Relaxed structures from a DFT study of CF3COOH adsorbed on Si(111), with one H on each top Si atom

They can include metastable forms and reference structures, such as a clean host or a free molecule. Learned potentials proposed many of the starting structures, and made any amorphous part.

A slab (C2F3H19O2Si54), relaxed in r2SCAN+rVV10 with the first 27 atoms held:
80
Lattice="11.531 0 0 -5.7655 9.9862 0 0 0 31" pbc="T T F"
H 1.922 1.11 5
H 5.766 1.11 5
H 9.609 1.11 5
H 0 4.438 5
H 3.844 4.438 5
H 7.687 4.438 5
H -1.922 7.767 5
H 1.922 7.767 5
H 5.766 7.767 5
Si 1.922 1.11 6.496
Si 5.766 1.11 6.496
Si 9.609 1.11 6.496
Si 0 4.438 6.496
Si 3.844 4.438 6.496
Si 7.687 4.438 6.496
Si -1.922 7.767 6.496
Si 1.922 7.767 6.496
Si 5.766 7.767 6.496
Si 0 0 7.28
Si 3.844 0 7.28
Si 7.687 0 7.28
Si -1.922 3.329 7.28
Si 1.922 3.329 7.28
Si 5.766 3.329 7.28
Si -3.844 6.657 7.28
Si 0 6.657 7.28
Si 3.844 6.657 7.28
Si -1.922 3.327 9.629
Si 1.924 3.33 9.631
Si 5.767 3.327 9.628
Si -3.843 6.66 9.625
Si 0.003 6.657 9.631
Si 3.842 6.657 9.631
Si -5.765 9.984 9.629
Si -1.921 9.984 9.628
Si 1.922 9.985 9.629
Si 0.002 2.218 10.414
Si 3.845 2.216 10.414
Si 7.688 2.217 10.417
Si -1.922 5.548 10.409
Si 1.923 5.546 10.43
Si 5.769 5.549 10.407
Si -3.842 8.876 10.415
Si 0.001 8.876 10.418
Si 3.844 8.876 10.418
Si 0.002 2.209 12.766
Si 3.848 2.212 12.765
Si 7.687 2.217 12.769
Si -1.932 5.554 12.758
Si 1.929 5.554 12.79
Si 5.774 5.552 12.753
Si -3.844 8.873 12.766
Si 0.004 8.875 12.769
Si 3.844 8.873 12.77
Si 1.927 1.104 13.531
Si 5.768 1.106 13.535
Si 9.609 1.106 13.531
Si -0.01 4.437 13.501
Si 3.862 4.433 13.511
Si 7.686 4.436 13.528
Si -1.919 7.769 13.531
Si 1.923 7.774 13.55
Si 5.767 7.765 13.532
H 1.925 1.096 15.025
H 5.765 1.109 15.03
H 9.615 1.111 15.027
H -0.075 4.447 15.004
H 3.921 4.433 15
H 7.685 4.445 15.023
H -1.921 7.76 15.026
H 1.923 7.79 15.041
H 5.768 7.754 15.027
H 0.966 3.714 16.277
O 1.754 3.404 16.762
O 2.173 5.622 16.902
C 2.461 4.479 17.103
F 4.322 2.987 17.287
C 3.74 4.049 17.858
F 4.617 5.047 17.885
F 3.424 3.723 19.12

A slab (C2F3H19O2Si54), relaxed in r2SCAN+rVV10 with the first 27 atoms held:
80
Lattice="11.531 0 0 -5.7655 9.9862 0 0 0 31" pbc="T T F"
H 1.922 1.11 5
H 5.766 1.11 5
H 9.609 1.11 5
H 0 4.438 5
H 3.844 4.438 5
H 7.687 4.438 5
H -1.922 7.767 5
H 1.922 7.767 5
H 5.766 7.767 5
Si 1.922 1.11 6.496
Si 5.766 1.11 6.496
Si 9.609 1.11 6.496
Si 0 4.438 6.496
Si 3.844 4.438 6.496
Si 7.687 4.438 6.496
Si -1.922 7.767 6.496
Si 1.922 7.767 6.496
Si 5.766 7.767 6.496
Si 0 0 7.28
Si 3.844 0 7.28
Si 7.687 0 7.28
Si -1.922 3.329 7.28
Si 1.922 3.329 7.28
Si 5.766 3.329 7.28
Si -3.844 6.657 7.28
Si 0 6.657 7.28
Si 3.844 6.657 7.28
Si 7.688 0 9.632
Si -1.923 3.329 9.63
Si 1.923 3.332 9.624
Si 5.768 3.329 9.631
Si -3.843 6.657 9.629
Si 0.001 6.657 9.629
Si 3.845 6.657 9.629
Si -5.765 9.984 9.629
Si -1.92 9.985 9.629
Si 0.003 2.22 10.405
Si 3.843 2.22 10.407
Si 7.69 2.218 10.425
Si -1.92 5.549 10.416
Si 1.923 5.548 10.416
Si 5.767 5.548 10.418
Si -3.842 8.876 10.417
Si 0.002 8.875 10.418
Si 3.845 8.876 10.419
Si 0.013 2.225 12.753
Si 3.84 2.225 12.754
Si 7.685 2.224 12.784
Si 5.765 5.548 12.769
Si -1.92 5.55 12.767
Si 1.925 5.55 12.767
Si -3.841 8.875 12.768
Si 0.003 8.871 12.77
Si 3.843 8.865 12.773
Si 1.927 1.109 13.526
Si 5.753 1.107 13.514
Si 9.626 1.108 13.501
Si 0.003 4.44 13.526
Si 3.845 4.437 13.532
Si 7.69 4.447 13.536
Si -1.919 7.767 13.535
Si 1.922 7.763 13.546
Si 5.771 7.766 13.535
H 1.925 1.119 15.021
H 5.699 1.113 15.004
H 9.693 1.101 15.003
H 0 4.427 15.022
H 3.845 4.428 15.027
H 7.692 4.458 15.031
H 1.922 7.747 15.036
H -1.919 7.766 15.03
H 5.771 7.766 15.03
H 8.682 1.871 16.285
O 7.897 2.135 16.8
O 1.778 9.887 16.834
C 7.227 1.025 17.1
F 5.329 2.447 17.395
F 5.107 0.352 17.894
C 5.953 1.377 17.9
F 6.287 1.648 19.171

A slab (C2F3H19O2Si54), relaxed in r2SCAN+rVV10 with the first 27 atoms held:
80
Lattice="11.531 0 0 -5.7655 9.9862 0 0 0 31" pbc="T T F"
H 1.922 1.11 5
H 5.766 1.11 5
H 9.609 1.11 5
H 0 4.438 5
H 3.844 4.438 5
H 7.687 4.438 5
H -1.922 7.767 5
H 1.922 7.767 5
H 5.766 7.767 5
Si 1.922 1.11 6.496
Si 5.766 1.11 6.496
Si 9.609 1.11 6.496
Si 0 4.438 6.496
Si 3.844 4.438 6.496
Si 7.687 4.438 6.496
Si -1.922 7.767 6.496
Si 1.922 7.767 6.496
Si 5.766 7.767 6.496
Si 0 0 7.28
Si 3.844 0 7.28
Si 7.687 0 7.28
Si -1.922 3.329 7.28
Si 1.922 3.329 7.28
Si 5.766 3.329 7.28
Si -3.844 6.657 7.28
Si 0 6.657 7.28
Si 3.844 6.657 7.28
Si 7.688 -0.001 9.629
Si -1.922 3.328 9.629
Si 1.923 3.33 9.631
Si 5.766 3.328 9.628
Si -3.843 6.66 9.625
Si 0.003 6.657 9.631
Si 3.842 6.657 9.631
Si -5.766 9.985 9.629
Si -1.921 9.985 9.628
Si 0.002 2.218 10.413
Si 3.845 2.217 10.414
Si 7.688 2.218 10.417
Si -1.922 5.549 10.408
Si 1.922 5.547 10.431
Si 5.768 5.549 10.407
Si -3.843 8.877 10.416
Si 0.001 8.876 10.418
Si 3.844 8.876 10.418
Si 0.001 2.21 12.765
Si 3.847 2.213 12.765
Si 7.687 2.218 12.769
Si -1.933 5.555 12.757
Si 1.928 5.555 12.791
Si 5.773 5.553 12.754
Si -3.844 8.874 12.767
Si 0.003 8.876 12.768
Si 3.843 8.874 12.769
Si 1.927 1.106 13.532
Si 5.767 1.107 13.535
Si 9.609 1.107 13.531
Si -0.011 4.437 13.501
Si 3.86 4.434 13.512
Si 7.686 4.437 13.528
Si -1.919 7.769 13.531
Si 1.923 7.776 13.549
Si 5.766 7.766 13.532
H 1.925 1.1 15.026
H 5.765 1.11 15.03
H 9.615 1.112 15.026
H -0.079 4.447 15.003
H 3.919 4.432 15.002
H 7.686 4.446 15.023
H -1.921 7.76 15.026
H 1.923 7.794 15.041
H 5.767 7.756 15.027
H 0.948 3.721 16.284
O 1.737 3.429 16.779
O 2.132 5.654 16.876
C 2.431 4.517 17.103
F 4.302 3.047 17.334
C 3.709 4.118 17.875
F 4.577 5.124 17.882
F 3.387 3.821 19.143

A slab (C2F3H19O2Si54), relaxed in r2SCAN+rVV10 with the first 27 atoms held:
80
Lattice="11.531 0 0 -5.7655 9.9862 0 0 0 31" pbc="T T F"
H 1.922 1.11 5
H 5.766 1.11 5
H 9.609 1.11 5
H 0 4.438 5
H 3.844 4.438 5
H 7.687 4.438 5
H -1.922 7.767 5
H 1.922 7.767 5
H 5.766 7.767 5
Si 1.922 1.11 6.496
Si 5.766 1.11 6.496
Si 9.609 1.11 6.496
Si 0 4.438 6.496
Si 3.844 4.438 6.496
Si 7.687 4.438 6.496
Si -1.922 7.767 6.496
Si 1.922 7.767 6.496
Si 5.766 7.767 6.496
Si 0 0 7.28
Si 3.844 0 7.28
Si 7.687 0 7.28
Si -1.922 3.329 7.28
Si 1.922 3.329 7.28
Si 5.766 3.329 7.28
Si -3.844 6.657 7.28
Si 0 6.657 7.28
Si 3.844 6.657 7.28
Si 0.001 0 9.629
Si 7.688 0 9.628
Si -1.92 3.329 9.629
Si 1.92 3.329 9.629
Si 5.768 3.331 9.63
Si 0 6.658 9.629
Si 3.847 6.657 9.631
Si 7.685 6.655 9.631
Si -1.922 9.982 9.626
Si 0.001 2.218 10.418
Si 3.844 2.217 10.403
Si 7.689 2.218 10.414
Si -1.921 5.548 10.413
Si 1.925 5.548 10.415
Si 5.764 5.546 10.432
Si -3.843 8.875 10.415
Si 0.001 8.877 10.415
Si 3.844 8.876 10.414
Si 3.844 2.2 12.75
Si 0.003 2.22 12.77
Si 7.692 2.219 12.764
Si -1.915 5.548 12.762
Si 1.923 5.547 12.77
Si 5.772 5.546 12.795
Si -3.841 8.877 12.766
Si -0.003 8.879 12.766
Si 3.848 8.877 12.765
Si 1.923 1.107 13.534
Si 5.771 1.111 13.528
Si 9.612 1.108 13.529
Si 0.001 4.437 13.534
Si 3.841 4.408 13.517
Si 7.704 4.434 13.534
Si -1.921 7.765 13.531
Si 1.921 7.772 13.522
Si 5.771 7.775 13.536
H 1.933 1.107 15.028
H 5.764 1.114 15.024
H 9.609 1.106 15.024
H -0.014 4.44 15.027
H 7.743 4.416 15.027
H -1.918 7.764 15.025
H 1.914 7.778 15.019
H 5.773 7.806 15.029
O 3.794 4.251 15.187
H 3.762 6.272 15.685
C 4.057 5.292 16.081
O 5.403 5.386 16.405
H 5.679 4.536 16.774
F 1.914 4.906 17.027
C 3.213 5.019 17.331
F 3.605 3.881 17.93
F 3.346 6.016 18.214
